Relaxed structures from a DFT study of gaseous IrOBr3; name: tribromooxoiridium

They can include metastable forms and fragments. An ion may have rearranged or come apart. Learned potentials proposed many of the starting structures.

The neutral form of IrOBr3 (3 Br, 1 Ir and 1 O atoms, singlet), relaxed in ωB97X-D3(BJ):
5
pbc="F F F"
Ir -0.058 -0.058 0.343
O -0.335 -0.333 1.957
Br -1.621 -0.84 -1.23
Br 0.125 2.157 -0.423
Br 1.89 -0.926 -0.647

The cation of IrOBr3 (3 Br, 1 Ir and 1 O atoms, charge +1, doublet), relaxed in ωB97X-D3(BJ):
5
pbc="F F F"
Ir -0.173 -0.074 0.262
O -0.183 -1.009 1.635
Br -1.585 -0.605 -1.463
Br 0.135 2.19 0.453
Br 1.807 -0.502 -0.887

The anion of IrOBr3 (3 Br, 1 Ir and 1 O atoms, charge -1, doublet), relaxed in ωB97X-D3(BJ):
5
pbc="F F F"
Ir -0.012 -0.213 0.052
O -0.552 -0.856 1.529
Br -2.139 -0.497 -1.149
Br 0.315 1.93 -0.986
Br 2.389 -0.364 0.555
